Relaxed surfaces of C2Be3B6 (R-3c)

Miller indices refer to the conventional cell with roughly a = 5.7 Å, c = 19.8 Å. A slab's termination, or an adsorbate's site, needn't be the most stable one. Unless it was free, the lattice is the bulk crystal's, which may come from another functional.

A (0001) slab (24 B, 12 Be and 8 C atoms), relaxed in r2SCAN with the first 22 atoms held:
44
Lattice="5.7101 0 0 -2.855 4.9451 0 0 0 24.282" pbc="T T F"
Be 3.54 0.462 9.778
Be 1.486 1.648 9.778
Be 3.54 2.834 9.778
B 0.023 1.704 11.188
B -1.391 4.073 11.188
B 1.368 4.113 11.188
C 2.855 1.648 11.276
C 0 3.297 11.348
B 1.487 0.832 11.436
B 4.246 0.872 11.436
B 2.832 3.241 11.436
Be -0.685 2.111 12.846
Be 1.369 3.297 12.846
Be -0.685 4.483 12.846
B 1.391 0.777 14.256
B 4.342 0.816 14.256
C 0 3.297 14.344
B 2.832 3.352 14.256
C 0 0 14.416
B -1.391 2.52 14.504
B 1.368 2.48 14.504
B 0.023 4.89 14.504
Be 1.701 0.975 6.912
Be 4.016 0.986 6.912
Be 2.849 2.985 6.912
C 0 0 7.851
B 2.856 0.006 8.011
B 0.007 1.566 7.976
B 1.432 2.469 8.011
B 4.277 2.47 8.011
B -1.503 4.156 7.976
B 1.496 4.169 7.976
C 2.855 1.648 8.374
Be 1.454 0.843 16.187
Be 4.253 0.838 16.187
Be 2.858 3.264 16.187
C 0 0 17.287
B 2.853 0.053 17.296
B -0.001 1.592 17.337
C 2.855 1.648 17.298
B 1.474 2.447 17.296
B 4.237 2.444 17.296
B -1.476 4.15 17.337
B 1.477 4.149 17.337

A (01-15) slab (48 B, 24 Be and 16 C atoms), relaxed in r2SCAN with the first 32 atoms held:
88
Lattice="5.7101 0 0 2.855 10.275 0 0 0 25.2923" pbc="T T F"
B 1.391 3.115 10.749
C 5.71 8.162 10.706
B 4.342 3.083 10.772
B 2.878 8.17 10.81
Be 2.17 4.951 11.14
Be 6.395 10.008 11.2
B 5.687 6.789 11.529
B 1.368 1.601 11.567
B 4.319 1.569 11.591
C 2.855 6.797 11.633
Be 4.341 9.057 11.908
C 5.71 1.041 12.183
B 4.223 6.238 12.249
B 7.174 6.27 12.225
B 2.832 1.05 12.287
Be 6.395 8.105 12.616
Be 5.025 2.887 12.676
B 1.487 4.755 13.043
B 2.878 9.943 13.006
B 4.246 4.723 13.067
C 5.71 9.951 13.109
Be 1.369 1.936 13.384
C 2.855 4.196 13.66
B 4.342 9.392 13.725
B 7.101 9.424 13.702
B 5.733 4.204 13.763
Be 5.025 0.985 14.093
Be 3.54 6.041 14.153
B 2.832 2.822 14.482
B 4.319 7.877 14.544
B 7.078 7.909 14.52
C 5.71 2.83 14.586
C 5.733 1.717 7.33
B 4.361 1.971 7.255
B 1.382 2.111 7.323
Be 2.917 5.952 7.623
C 2.905 7.682 7.574
B 5.759 7.95 7.633
B 2.867 1.783 7.688
Be 7.408 8.941 7.791
Be 4.09 8.95 7.83
B 4.316 7.071 7.907
B 7.191 7.067 7.918
B 5.715 0.455 8.467
Be 1.534 3.577 8.733
B 4.328 5.508 8.669
B 7.212 5.542 8.728
C 2.839 0.689 8.836
B 5.749 4.808 9.148
C 2.943 4.9 9.121
B 1.494 0.017 9.236
B 4.208 0.014 9.224
Be 5.631 1.53 10.144
C 5.725 3.589 10.146
B 2.911 3.662 10.117
B 4.351 8.788 10.096
B 7.134 8.774 10.107
Be 2.839 1.754 10.249
Be 7.118 6.9 10.222
Be 4.502 5.052 10.659
Be 6.918 5.941 14.633
Be 2.871 9.239 15.043
Be 4.302 4.092 15.071
C 5.696 7.403 15.146
Be 5.789 9.462 15.148
B 1.359 2.204 15.196
B 4.286 2.219 15.186
B 2.799 7.33 15.175
B 1.361 0.701 16.057
B 4.357 0.703 16.068
B 5.672 6.185 16.144
C 2.767 6.093 16.171
C 0.016 0.029 16.456
B 4.209 5.45 16.565
B 7.092 5.485 16.624
Be 4.176 7.416 16.559
B 2.85 0.262 16.825
B 1.394 3.921 17.385
B 4.229 3.926 17.374
Be 1.621 2.042 17.462
Be 4.012 2.051 17.501
B 2.843 9.21 17.604
B 5.661 3.042 17.659
C 2.805 3.311 17.719
Be 2.793 5.041 17.67
B 4.328 8.881 17.97
B 7.059 9.022 18.037
C 5.687 9.276 17.962

A (01-18) slab (60 B, 30 Be and 20 C atoms), relaxed in r2SCAN with the first 42 atoms held:
110
Lattice="5.7101 0 0 0 14.5445 0 0 0 24.1128" pbc="T T F"
Be 2.17 0.228 10.144
Be 3.54 7.5 10.144
B 1.368 3.595 10.406
B 4.319 3.632 10.389
B 1.391 10.904 10.389
B 4.342 10.868 10.406
Be 1.486 6.425 10.644
Be 4.224 13.697 10.644
B 1.391 1.946 10.899
B 4.342 1.982 10.882
B 4.319 9.218 10.899
B 1.368 9.254 10.882
Be 3.54 5.35 11.144
Be 2.17 12.622 11.144
C 0 1.31 11.372
C 0 8.582 11.372
B 2.878 1.297 11.475
B 2.832 8.569 11.475
B 0.023 7.07 11.899
B 5.687 14.342 11.899
C 2.855 7.057 12.002
C 2.855 14.329 12.002
Be 0.685 3.017 12.23
Be 5.025 10.289 12.23
B 1.487 6.384 12.492
B 4.246 6.42 12.475
B 1.464 13.693 12.475
B 4.223 13.656 12.492
Be 4.341 1.941 12.73
Be 1.369 9.214 12.73
B 1.464 4.735 12.985
B 4.223 4.771 12.969
B 1.487 12.043 12.969
B 4.246 12.007 12.985
Be 0.685 0.866 13.23
Be 5.025 8.139 13.23
C 2.855 4.098 13.458
C 2.855 11.371 13.458
B 5.687 4.085 13.561
B 0.023 11.358 13.561
B 2.878 2.586 13.985
B 2.832 9.859 13.985
C 0.238 2.845 6.75
B 1.59 3.244 6.841
C 5.472 10.117 6.75
B 4.12 10.516 6.841
B 4.579 2.901 7.045
B 1.131 10.174 7.045
B 3.019 2.973 7.418
B 2.691 10.245 7.418
B 5.709 1.545 7.721
B 0.001 8.818 7.721
C 2.815 1.519 8.026
C 2.895 8.792 8.026
B 4.182 0.813 8.211
B 1.528 8.085 8.211
B 1.433 0.843 8.306
B 4.277 8.115 8.306
Be 4.275 4.536 8.604
Be 1.435 11.809 8.604
B 1.494 6.488 8.787
B 4.312 6.462 8.837
B 1.398 13.734 8.837
B 4.216 13.76 8.787
B 0.076 5.655 9.214
C 2.883 5.812 9.224
B 5.634 12.928 9.214
C 2.827 13.084 9.224
Be 0.066 2.319 9.543
Be 5.644 9.591 9.543
Be 2.85 2.404 9.583
Be 2.86 9.676 9.583
C 0.001 4.215 9.878
B 2.814 4.304 9.857
C 5.709 11.487 9.878
B 2.896 11.576 9.857
Be 2.891 6.051 13.868
Be 2.819 13.323 13.868
C 5.693 2.56 14.126
C 0.017 9.832 14.126
B 1.411 1.909 14.581
B 4.269 1.878 14.57
B 1.441 9.15 14.57
B 4.3 9.181 14.581
Be 4.205 3.849 14.801
Be 1.514 3.857 14.824
Be 1.505 11.121 14.801
Be 4.196 11.129 14.824
B 1.339 0.486 15.501
B 4.251 0.468 15.499
B 1.46 7.74 15.499
B 4.371 7.759 15.501
B 2.935 6.821 15.745
B 2.775 14.093 15.745
Be 5.624 1.872 15.94
Be 0.086 9.144 15.94
C 5.649 0.105 16.169
C 0.061 7.377 16.169
B 2.979 5.119 16.376
B 2.731 12.392 16.376
C 1.602 4.473 16.504
Be 1.237 6.18 16.496
C 4.108 11.745 16.504
Be 4.473 13.452 16.496
B 4.378 4.276 16.64
Be 4.626 6.151 16.559
B 1.332 11.548 16.64
Be 1.084 13.423 16.559
B 0.215 4.316 16.727
B 5.495 11.588 16.727

A (1 0 -1 10) slab (72 B, 36 Be and 24 C atoms), relaxed in r2SCAN with the first 44 atoms held:
132
Lattice="5.7101 0 0 0 17.5886 0 0 0 22.9576" pbc="T T F"
B 5.687 0.691 10.232
Be 5.025 4.654 10.203
B 1.391 8.619 10.174
B 4.342 8.582 10.16
B 2.878 9.485 10.232
Be 3.54 13.448 10.203
B 1.464 17.413 10.174
B 4.223 17.376 10.16
C 2.855 0.608 10.295
C 0 9.403 10.295
Be 1.369 5.765 10.616
Be 1.486 14.56 10.616
C 0 2.128 10.938
C 2.855 10.922 10.938
B 2.878 2.045 11.001
Be 5.025 6.877 11.03
B 5.687 10.84 11.001
Be 3.54 15.671 11.03
B 1.391 2.912 11.058
B 4.342 2.949 11.072
B 1.464 11.706 11.058
B 4.223 11.743 11.072
Be 0.685 0.494 11.928
B 1.368 4.422 11.885
B 4.319 4.459 11.899
Be 2.17 9.288 11.928
B 1.487 13.216 11.885
B 4.246 13.253 11.899
C 0 5.243 12.02
B 2.832 5.325 11.957
C 2.855 14.037 12.02
B 0.023 14.12 11.957
Be 4.341 1.605 12.341
Be 4.224 10.4 12.341
B 0.023 6.68 12.726
C 2.855 6.762 12.663
B 2.832 15.474 12.726
C 0 15.557 12.663
Be 0.685 2.717 12.755
B 4.246 7.546 12.783
B 1.487 7.583 12.797
Be 2.17 11.511 12.755
B 4.319 16.34 12.783
B 1.368 16.378 12.797
B 1.686 8.656 6.939
B 1.169 17.45 6.939
B 2.765 0.169 6.968
B 0.09 8.963 6.968
Be 2.871 3.407 7.136
C 3.092 8.699 7.085
Be 5.694 12.201 7.136
C 5.473 17.494 7.085
B 4.418 7.993 7.245
B 4.147 16.787 7.245
C 2.912 1.683 7.307
C 5.654 10.478 7.307
B 0.022 1.455 7.45
B 2.833 10.249 7.45
B 1.463 2.361 7.574
B 4.302 2.376 7.596
B 1.392 11.155 7.574
B 4.263 11.17 7.596
Be 4.393 6.023 7.685
Be 4.172 14.817 7.685
Be 1.396 5.913 7.918
Be 1.459 14.707 7.918
B 1.454 3.984 8.151
B 4.269 4.02 8.164
B 1.401 12.779 8.151
B 4.296 12.814 8.164
C 2.861 4.82 8.303
C 5.705 13.614 8.303
B 0.009 4.814 8.423
B 2.846 13.608 8.423
Be 0.069 8.311 8.735
Be 2.786 17.106 8.735
B 2.868 6.234 9.081
B 5.697 15.028 9.081
B 4.319 7.114 9.242
B 4.246 15.909 9.242
C 0.022 6.233 9.301
C 2.833 15.028 9.301
B 1.452 7.104 9.376
B 1.403 15.898 9.376
Be 4.209 1.745 9.459
Be 1.446 1.77 9.455
Be 4.356 10.539 9.459
Be 1.409 10.565 9.455
Be 1.501 5.626 13.499
Be 4.264 5.6 13.503
Be 1.354 14.42 13.499
Be 4.301 14.395 13.503
B 4.258 0.267 13.581
B 4.307 9.062 13.581
B 1.391 0.256 13.716
C 5.688 1.137 13.657
B 1.464 9.051 13.716
C 2.877 9.932 13.657
B 2.842 1.137 13.877
B 0.013 9.931 13.877
Be 2.924 7.854 14.222
Be 5.641 16.648 14.222
B 5.701 2.557 14.535
B 2.864 11.351 14.535
C 2.85 2.551 14.655
C 0.006 11.345 14.655
B 1.441 3.351 14.793
B 4.256 3.386 14.807
B 1.414 12.145 14.793
B 4.309 12.181 14.807
Be 4.314 1.458 15.039
Be 4.251 10.252 15.039
Be 1.317 1.348 15.273
Be 1.538 10.142 15.273
B 1.408 4.995 15.362
B 4.247 5.01 15.384
B 1.447 13.789 15.362
B 4.318 13.804 15.384
B 5.688 5.916 15.507
B 2.877 14.71 15.507
C 2.798 5.687 15.65
B 1.563 8.172 15.713
C 0.057 14.482 15.65
B 1.292 16.967 15.713
Be 2.839 3.964 15.822
Be 0.016 12.758 15.822
C 0.237 7.466 15.873
C 2.618 16.26 15.873
B 2.945 7.202 15.99
B 4.541 7.509 16.018
B 5.62 15.996 15.99
B 4.024 16.303 16.018
